Relaxed structures from a DFT study of the etch step (*Ge)(*Si)(*SiH)SiH + HCl(g) → (*Ge)(*Si)SiHCl + *SiH2 (HCl breaking the Si-Si dimer bond; Ge in place of one of the site's Si neighbours) on Si(100)-(2×1), with one H on each dimer atom

They can include metastable forms and reference structures, such as a clean host or a free molecule. Learned potentials proposed many of the starting structures, and made any amorphous part.

A slab (ClGeH25Si55), relaxed in r2SCAN+rVV10 with the first 32 atoms held:
82
Lattice="10.8715 0 0 0 10.8715 0 0 0 25" pbc="T T F"
H 0.806 0.806 6.005
H 6.239 0.804 6
H 1.912 1.912 6.005
H 7.35 1.914 6
H 3.524 3.524 6.005
H 8.957 3.522 6
H 4.63 4.63 6.005
H 10.068 4.632 6
H 0.804 6.239 6
H 6.242 6.242 6.005
H 7.348 7.348 6.005
H 1.914 7.35 6
H 3.522 8.957 6
H 8.959 8.959 6.005
H 4.632 10.068 6
H 10.066 10.066 6.005
Si 0 0 6.928
Si 5.436 0 6.928
Si 2.718 2.718 6.928
Si 8.154 2.718 6.928
Si 0 5.436 6.928
Si 5.436 5.436 6.928
Si 2.718 8.154 6.928
Si 8.154 8.154 6.928
Si 4.077 1.359 8.287
Si 9.513 1.359 8.287
Si 1.359 4.077 8.287
Si 6.795 4.077 8.287
Si 4.077 6.795 8.287
Si 9.513 6.795 8.287
Si 1.359 9.513 8.287
Si 6.795 9.513 8.287
Si 8.129 0.024 9.643
Si 5.459 2.695 9.644
Si 10.851 2.741 9.644
Si 8.176 5.413 9.641
Si 2.695 5.457 9.645
Si 0.023 8.131 9.642
Si 5.411 8.178 9.643
Si 2.741 10.848 9.644
Si 1.361 1.358 10.92
Si 4.076 4.074 10.921
Si 6.795 6.796 10.914
Si 9.512 9.514 10.915
Si 6.794 1.359 11.087
Si 9.512 4.077 11.081
Si 1.358 6.796 11.081
Si 4.076 9.513 11.086
Si 2.724 2.71 12.238
Si 5.439 5.435 12.229
Si 8.148 8.159 12.229
Si 0.001 10.868 12.232
Si 5.435 0.001 12.49
Si 8.162 2.715 12.484
Si 10.853 5.453 12.476
Si 2.718 8.15 12.484
Si 9.591 1.274 13.727
Si 3.996 1.429 13.736
Si 6.731 4.158 13.717
Si 4.163 6.722 13.722
Si 9.428 6.881 13.723
Si 6.87 9.437 13.726
Si 1.283 9.585 13.722
Ge 1.419 4.009 13.767
Si 4.942 3.231 14.928
Si 7.646 5.947 14.945
Si 5.945 7.65 14.944
Si 10.364 8.662 14.944
Si 8.658 10.362 14.944
Si 2.211 0.487 14.96
Si 0.491 2.17 14.987
Si 3.258 4.951 14.974
H 2.604 0.073 16.337
H 5.355 2.846 16.319
H 8.026 5.565 16.337
H 5.561 8.024 16.337
H 10.741 8.279 16.337
H 8.278 10.744 16.337
H 0.088 2.534 16.375
H 2.912 5.341 16.37
H 3.901 2.705 17.601
Cl 2.816 2.654 18.29

A slab (ClGeH25Si55), relaxed in r2SCAN+rVV10 with the first 32 atoms held:
82
Lattice="10.8715 0 0 0 10.8715 0 0 0 25" pbc="T T F"
H 0.806 0.806 6.005
H 6.239 0.804 6
H 1.912 1.912 6.005
H 7.35 1.914 6
H 3.524 3.524 6.005
H 8.957 3.522 6
H 4.63 4.63 6.005
H 10.068 4.632 6
H 0.804 6.239 6
H 6.242 6.242 6.005
H 7.348 7.348 6.005
H 1.914 7.35 6
H 3.522 8.957 6
H 8.959 8.959 6.005
H 4.632 10.068 6
H 10.066 10.066 6.005
Si 0 0 6.928
Si 5.436 0 6.928
Si 2.718 2.718 6.928
Si 8.154 2.718 6.928
Si 0 5.436 6.928
Si 5.436 5.436 6.928
Si 2.718 8.154 6.928
Si 8.154 8.154 6.928
Si 4.077 1.359 8.287
Si 9.513 1.359 8.287
Si 1.359 4.077 8.287
Si 6.795 4.077 8.287
Si 4.077 6.795 8.287
Si 9.513 6.795 8.287
Si 1.359 9.513 8.287
Si 6.795 9.513 8.287
Si 8.131 0.023 9.642
Si 5.463 2.692 9.646
Si 10.868 2.735 9.644
Si 8.156 5.421 9.643
Si 2.692 5.46 9.646
Si 0.023 8.132 9.642
Si 5.419 8.157 9.642
Si 2.732 10.868 9.643
Si 4.078 4.076 10.917
Si 9.513 9.514 10.917
Si 1.386 1.387 10.963
Si 9.511 4.078 11.037
Si 6.765 6.768 10.963
Si 4.076 9.512 11.035
Si 6.8 1.356 11.087
Si 1.356 6.798 11.083
Si 0.005 0.005 12.234
Si 8.146 8.153 12.23
Si 2.775 2.745 12.298
Si 5.396 5.388 12.304
Si 10.826 5.441 12.444
Si 2.727 8.184 12.449
Si 5.427 10.835 12.448
Si 8.188 2.729 12.454
Si 9.593 1.284 13.723
Si 4.035 1.381 13.73
Si 6.762 4.119 13.734
Si 4.144 6.775 13.734
Si 9.425 6.875 13.718
Si 6.867 9.434 13.717
Si 1.283 9.587 13.718
Ge 1.39 4.025 13.769
Si 10.354 8.669 14.93
Si 8.654 10.367 14.929
Si 2.222 0.484 14.954
Si 0.498 2.168 14.991
Si 2.517 5.7 15.039
Si 7.65 5.939 14.952
Si 5.954 7.655 14.961
Si 5.533 2.614 15.051
H 1.471 6.735 15.27
H 6.51 1.642 15.625
H 4.853 3.286 16.184
H 2.6 0.09 16.344
H 8.039 5.576 16.346
H 10.714 8.307 16.332
H 8.287 10.734 16.327
H 0.115 2.526 16.387
H 5.581 8.04 16.353
Cl 3.09 5.166 16.956

A slab (ClGeH25Si55), relaxed in r2SCAN+rVV10 with the first 32 atoms held:
82
Lattice="10.8715 0 0 0 10.8715 0 0 0 25" pbc="T T F"
H 0.806 0.806 6.005
H 6.239 0.804 6
H 1.912 1.912 6.005
H 7.35 1.914 6
H 3.524 3.524 6.005
H 8.957 3.522 6
H 4.63 4.63 6.005
H 10.068 4.632 6
H 0.804 6.239 6
H 6.242 6.242 6.005
H 7.348 7.348 6.005
H 1.914 7.35 6
H 3.522 8.957 6
H 8.959 8.959 6.005
H 4.632 10.068 6
H 10.066 10.066 6.005
Si 0 0 6.928
Si 5.436 0 6.928
Si 2.718 2.718 6.928
Si 8.154 2.718 6.928
Si 0 5.436 6.928
Si 5.436 5.436 6.928
Si 2.718 8.154 6.928
Si 8.154 8.154 6.928
Si 4.077 1.359 8.287
Si 9.513 1.359 8.287
Si 1.359 4.077 8.287
Si 6.795 4.077 8.287
Si 4.077 6.795 8.287
Si 9.513 6.795 8.287
Si 1.359 9.513 8.287
Si 6.795 9.513 8.287
Si 8.13 0.025 9.643
Si 5.46 2.695 9.644
Si 10.849 2.741 9.643
Si 8.174 5.413 9.642
Si 2.696 5.458 9.645
Si 0.024 8.132 9.642
Si 5.412 8.176 9.644
Si 2.742 10.846 9.643
Si 1.359 1.356 10.916
Si 4.08 4.077 10.921
Si 6.792 6.794 10.918
Si 9.513 9.515 10.915
Si 6.795 1.36 11.087
Si 9.509 4.077 11.08
Si 1.361 6.798 11.081
Si 4.076 9.51 11.086
Si 2.725 2.708 12.226
Si 5.437 5.436 12.242
Si 8.149 8.16 12.227
Si 0.002 10.869 12.235
Si 8.158 2.717 12.489
Si 10.851 5.456 12.469
Si 2.721 8.148 12.491
Si 5.438 10.869 12.486
Si 9.588 1.274 13.729
Si 3.995 1.426 13.722
Ge 1.421 4.01 13.747
Si 6.73 4.158 13.732
Si 4.164 6.723 13.739
Si 9.426 6.881 13.717
Si 6.87 9.434 13.725
Si 1.282 9.583 13.727
Si 4.93 3.221 14.926
Si 10.361 8.659 14.944
Si 8.657 10.359 14.944
Si 2.212 0.493 14.952
Si 0.494 2.177 14.974
Si 3.249 4.943 14.973
Si 7.654 5.95 14.954
Si 5.951 7.653 14.958
H 2.606 0.108 16.339
H 5.314 2.811 16.321
H 8.065 5.569 16.336
H 5.572 8.049 16.345
H 10.738 8.273 16.336
H 8.278 10.741 16.337
H 0.117 2.548 16.369
H 2.872 5.303 16.37
H 5.393 4.212 17.603
Cl 5.503 5.301 18.279

A slab (ClGeH25Si55), relaxed in r2SCAN+rVV10 with the first 32 atoms held:
82
Lattice="10.8715 0 0 0 10.8715 0 0 0 25" pbc="T T F"
H 0.806 0.806 6.005
H 6.239 0.804 6
H 1.912 1.912 6.005
H 7.35 1.914 6
H 3.524 3.524 6.005
H 8.957 3.522 6
H 4.63 4.63 6.005
H 10.068 4.632 6
H 0.804 6.239 6
H 6.242 6.242 6.005
H 7.348 7.348 6.005
H 1.914 7.35 6
H 3.522 8.957 6
H 8.959 8.959 6.005
H 4.632 10.068 6
H 10.066 10.066 6.005
Si 0 0 6.928
Si 5.436 0 6.928
Si 2.718 2.718 6.928
Si 8.154 2.718 6.928
Si 0 5.436 6.928
Si 5.436 5.436 6.928
Si 2.718 8.154 6.928
Si 8.154 8.154 6.928
Si 4.077 1.359 8.287
Si 9.513 1.359 8.287
Si 1.359 4.077 8.287
Si 6.795 4.077 8.287
Si 4.077 6.795 8.287
Si 9.513 6.795 8.287
Si 1.359 9.513 8.287
Si 6.795 9.513 8.287
Si 8.129 0.024 9.644
Si 5.459 2.694 9.645
Si 10.851 2.741 9.644
Si 8.176 5.413 9.641
Si 2.695 5.457 9.645
Si 0.023 8.132 9.642
Si 5.412 8.178 9.643
Si 2.741 10.848 9.644
Si 1.361 1.358 10.92
Si 4.076 4.074 10.921
Si 6.795 6.796 10.913
Si 9.513 9.514 10.916
Si 6.794 1.359 11.087
Si 9.511 4.077 11.081
Si 1.359 6.796 11.082
Si 4.077 9.513 11.086
Si 2.726 2.707 12.238
Si 5.44 5.435 12.229
Si 8.149 8.159 12.23
Si 0.002 10.869 12.232
Si 5.434 0.001 12.491
Si 8.161 2.716 12.485
Si 10.852 5.454 12.475
Si 2.717 8.152 12.485
Si 9.591 1.274 13.726
Si 3.997 1.43 13.739
Si 6.729 4.158 13.719
Si 4.167 6.726 13.721
Si 9.429 6.882 13.723
Si 6.872 9.439 13.726
Si 1.283 9.587 13.723
Ge 1.418 4.008 13.764
Si 4.948 3.224 14.939
Si 7.648 5.946 14.946
Si 5.948 7.651 14.946
Si 10.365 8.663 14.945
Si 8.66 10.363 14.944
Si 2.213 0.488 14.963
Si 0.49 2.17 14.986
Si 3.265 4.946 14.961
H 2.6 0.078 16.343
H 5.345 2.854 16.332
H 8.03 5.565 16.337
H 5.562 8.027 16.338
H 10.743 8.279 16.337
H 8.282 10.745 16.337
H 0.089 2.538 16.373
H 2.916 5.337 16.361
H 3.515 3.516 17.724
Cl 2.736 2.733 18.378
